Relaxed structures: P4/mmm TaRu(111) on P-3m1 AgScSe2(10-10)

3 cells of TaRu(111) on 2 of AgScSe2(10-10), with [1-21] along [1-21-3]; the film is strained by +2.1% and −3.0% in the plane and +0.7% along its normal. The learned potential PET-MAD placed the film on the substrate, for up to three pairs of terminations. DFT then relaxed up to 6 Å on each side of the interface, with the rest of the substrate held and the rest of the film rigid, and the same atoms of each slab alone.

The interface (14 Ag, 21 Ru, 14 Sc, 28 Se and 21 Ta atoms), relaxed in r2SCAN+rVV10:
98
Lattice="3.8851 6.591 0 -3.8851 6.591 0 0 0 50.4" pbc="T T F"
Se -1.942 8.192 7.593
Se 1.943 8.192 7.593
Sc -0.001 2.927 8.776
Ag -0.004 6.527 8.833
Sc -0.001 9.518 8.776
Ag -0.004 13.118 8.833
Se -1.944 4.685 9.688
Se 1.941 4.685 9.688
Se 0 1.694 11.072
Se 0 8.285 11.072
Ag -1.945 6.482 12.012
Ag 1.94 6.482 12.012
Sc -1.943 9.883 12.072
Sc 1.942 9.883 12.072
Se 0 4.833 13.185
Se 0 11.424 13.185
Se -1.942 8.349 14.306
Se 1.942 8.349 14.306
Ag 0 0 15.428
Sc 0 3.295 15.428
Ag 0 6.591 15.428
Sc 0 9.886 15.428
Se -1.942 4.833 16.549
Se 1.942 4.833 16.549
Se 0 1.758 17.671
Se 0 8.349 17.671
Sc -1.942 3.295 18.792
Sc 1.943 3.295 18.792
Ag -1.942 6.591 18.792
Ag 1.942 6.591 18.792
Se 0 4.833 19.914
Se 0 11.424 19.914
Se -1.942 8.349 21.035
Se 1.942 8.349 21.035
Ag 0 0 22.157
Sc 0 3.295 22.157
Ag 0 6.591 22.157
Sc 0 9.886 22.157
Se -1.942 4.833 23.278
Se 1.942 4.833 23.278
Se 0 1.758 24.4
Se 0 8.349 24.4
Sc -1.924 3.322 25.481
Sc 1.91 3.328 25.455
Ag -1.846 6.657 25.597
Ag 1.829 6.712 25.732
Se -0.01 11.583 26.423
Se -0.002 4.821 26.626
Se -1.881 8.433 27.783
Se 1.878 8.469 27.881
Sc -0.065 10.237 28.573
Sc 0.064 3.315 28.83
Se -1.909 4.938 29.674
Se 1.9 5.207 29.674
Ag -3.5 7.107 29.777
Ag 0.154 8.065 30.202
Ru -1.201 10.29 31.505
Ru -1.234 6.264 31.624
Ru 2.575 8.309 31.605
Ta 1.312 6.087 32.036
Ta 1.286 10.463 31.957
Ta -2.562 8.325 32.129
Ru 0.046 3.947 33.269
Ru 0.039 8.301 33.282
Ru 0.025 12.657 33.289
Ta -1.295 6.074 34.034
Ta 2.608 8.306 33.996
Ta -1.277 10.527 33.98
Ru 1.315 6.118 34.98
Ru -2.552 8.306 34.973
Ru 1.311 10.483 34.978
Ta -0.004 3.904 35.88
Ta -0.01 8.308 35.869
Ta -0.012 12.7 35.882
Ru -1.329 6.108 36.778
Ru 2.556 8.306 36.778
Ru -1.329 10.502 36.778
Ta 1.174 6.108 37.691
Ta -2.711 8.306 37.691
Ta 1.174 10.502 37.691
Ru -0.161 3.913 38.657
Ru -0.161 8.307 38.657
Ru -0.161 12.701 38.657
Ta -1.461 6.109 39.519
Ta 2.424 8.306 39.519
Ta -1.461 10.503 39.519
Ru 1.112 6.109 40.391
Ru -2.773 8.306 40.391
Ru 1.112 10.503 40.391
Ta -0.185 3.911 41.484
Ta -0.185 8.305 41.484
Ta -0.185 12.699 41.484
Ru -1.484 6.109 42.127
Ru 2.401 8.306 42.127
Ru -1.484 10.503 42.127
Ta 1.116 6.111 42.94
Ta -2.769 8.308 42.94
Ta 1.116 10.505 42.94

The strained slab of P4/mmm TaRu(111) alone (21 Ru and 21 Ta atoms), relaxed in r2SCAN+rVV10:
42
Lattice="3.8851 6.591 0 -3.8851 6.591 0 0 0 25.6" pbc="T T F"
Ru -1.093 6.119 7.158
Ru 2.792 8.316 7.158
Ru -1.093 10.513 7.158
Ta 1.427 6.119 7.733
Ta -2.458 8.316 7.733
Ta 1.427 10.513 7.733
Ru 0.172 3.922 8.745
Ru 0.172 8.316 8.745
Ru 0.172 12.711 8.745
Ta -1.166 6.119 9.544
Ta 2.719 8.316 9.545
Ta -1.166 10.513 9.544
Ru 1.439 6.119 10.464
Ru -2.446 8.316 10.463
Ru 1.439 10.513 10.464
Ta 0.046 3.922 11.428
Ta 0.047 8.316 11.429
Ta 0.047 12.71 11.428
Ru -1.334 6.119 12.314
Ru 2.551 8.316 12.314
Ru -1.334 10.513 12.314
Ta 1.169 6.119 13.227
Ta -2.716 8.316 13.227
Ta 1.169 10.513 13.227
Ru -0.166 3.924 14.192
Ru -0.166 8.318 14.192
Ru -0.166 12.712 14.192
Ta -1.466 6.12 15.055
Ta 2.419 8.317 15.055
Ta -1.466 10.514 15.055
Ru 1.107 6.12 15.926
Ru -2.778 8.317 15.926
Ru 1.107 10.514 15.926
Ta -0.19 3.922 17.019
Ta -0.189 8.316 17.019
Ta -0.189 12.71 17.019
Ru -1.489 6.12 17.662
Ru 2.396 8.317 17.662
Ru -1.489 10.514 17.662
Ta 1.111 6.122 18.475
Ta -2.774 8.319 18.475
Ta 1.111 10.516 18.475

The interface (14 Ag, 21 Ru, 14 Sc, 28 Se and 21 Ta atoms), relaxed in r2SCAN+rVV10:
98
Lattice="3.8851 6.591 0 -3.8851 6.591 0 0 0 50.4" pbc="T T F"
Se -1.942 8.192 7.342
Se 1.943 8.192 7.342
Sc -0.001 2.927 8.525
Sc -0.001 9.518 8.525
Ag -0.004 6.527 8.582
Ag -0.004 13.118 8.582
Se -1.944 4.685 9.437
Se 1.941 4.685 9.437
Se 0 1.694 10.821
Se 0 8.285 10.821
Ag -1.945 6.482 11.761
Ag 1.94 6.482 11.761
Sc -1.943 9.883 11.821
Sc 1.942 9.883 11.821
Se 0 4.833 12.934
Se 0 11.424 12.934
Se -1.942 8.349 14.055
Se 1.942 8.349 14.055
Ag 0 0 15.177
Sc 0 3.295 15.177
Ag 0 6.591 15.177
Sc 0 9.886 15.177
Se -1.942 4.833 16.298
Se 1.942 4.833 16.298
Se 0 1.758 17.42
Se 0 8.349 17.42
Sc -1.942 3.295 18.541
Sc 1.943 3.295 18.541
Ag -1.942 6.591 18.541
Ag 1.942 6.591 18.541
Se 0 4.833 19.663
Se 0 11.424 19.663
Se -1.942 8.349 20.784
Se 1.942 8.349 20.784
Ag 0 0 21.906
Sc 0 3.295 21.906
Ag 0 6.591 21.906
Sc 0 9.886 21.906
Se -1.942 4.833 23.027
Se 1.942 4.833 23.027
Se 0 1.758 24.149
Se 0 8.349 24.149
Sc -1.938 3.343 25.205
Sc 1.961 3.344 25.214
Ag -1.995 6.764 25.502
Ag 2.001 6.793 25.535
Se 0.02 4.991 26.147
Se 0 11.473 26.263
Se -1.947 8.542 27.649
Se 2.038 8.517 27.729
Sc 0.005 3.73 28.365
Sc 0.03 10.079 28.469
Se -2.011 5.315 29.182
Se 1.963 5.18 29.456
Ag -0.287 1.577 30.197
Ag -1.053 7.666 30.357
Ta 1.611 3.483 31.416
Ta -2.539 4.953 31.585
Ta 1.565 6.604 31.561
Ru 0.203 9.317 32.438
Ru 0.193 0.473 32.62
Ru -0.123 4.927 32.684
Ta -1.194 2.641 33.097
Ta -1.202 7.21 33.194
Ta 2.688 4.907 33.319
Ru 1.354 2.711 34.283
Ru -2.472 4.909 34.332
Ru 1.386 7.145 34.283
Ta 0.069 9.346 35.114
Ta 0.089 0.515 35.197
Ta 0.095 4.91 35.196
Ru -1.23 2.725 35.982
Ru -1.174 7.112 35.961
Ru 2.66 4.926 36.094
Ta 1.302 2.725 36.996
Ta -2.582 4.922 36.996
Ta 1.302 7.119 36.996
Ru -0.08 0.528 37.909
Ru -0.08 4.922 37.909
Ru -0.08 9.316 37.909
Ta -1.386 2.725 38.775
Ta 2.499 4.922 38.775
Ta -1.386 7.119 38.775
Ru 1.181 2.726 39.748
Ru -2.704 4.923 39.748
Ru 1.181 7.12 39.748
Ta -0.12 0.528 40.685
Ta -0.12 4.922 40.685
Ta -0.12 9.316 40.685
Ru -1.432 2.726 41.412
Ru 2.453 4.923 41.412
Ru -1.432 7.12 41.412
Ta 1.163 2.725 42.519
Ta -2.722 4.922 42.519
Ta 1.163 7.119 42.519
Ru -0.155 0.529 43.106
Ru -0.155 4.923 43.106
Ru -0.155 9.317 43.106

The strained slab of P4/mmm TaRu(111) alone (21 Ru and 21 Ta atoms), relaxed in r2SCAN+rVV10:
42
Lattice="3.8851 6.591 0 -3.8851 6.591 0 0 0 25.6" pbc="T T F"
Ta 1.597 2.754 7.093
Ta -2.288 4.951 7.093
Ta 1.597 7.148 7.093
Ru 0.322 0.557 7.91
Ru 0.322 4.951 7.91
Ru 0.322 9.345 7.91
Ta -0.98 2.754 8.492
Ta 2.905 4.951 8.492
Ta -0.98 7.148 8.492
Ru -2.257 4.951 9.607
Ru 1.628 7.148 9.607
Ru -2.257 9.345 9.607
Ta 0.307 0.557 10.544
Ta 0.307 4.951 10.544
Ta 0.307 9.345 10.544
Ru -1.008 2.754 11.314
Ru 2.877 4.951 11.314
Ru -1.008 7.148 11.314
Ta 1.414 2.754 12.37
Ta -2.471 4.951 12.37
Ta 1.414 7.148 12.37
Ru 0.031 0.557 13.283
Ru 0.032 4.951 13.283
Ru 0.031 9.345 13.283
Ta -1.275 2.754 14.149
Ta 2.61 4.951 14.149
Ta -1.275 7.148 14.149
Ru 1.292 2.754 15.123
Ru -2.593 4.951 15.123
Ru 1.292 7.148 15.123
Ta -0.009 0.557 16.059
Ta -0.009 4.951 16.059
Ta -0.009 9.345 16.059
Ru -1.321 2.754 16.787
Ru 2.564 4.951 16.787
Ru -1.321 7.148 16.787
Ta 1.275 2.754 17.893
Ta -2.61 4.951 17.893
Ta 1.275 7.148 17.893
Ru -0.044 0.557 18.481
Ru -0.044 4.951 18.481
Ru -0.044 9.345 18.481
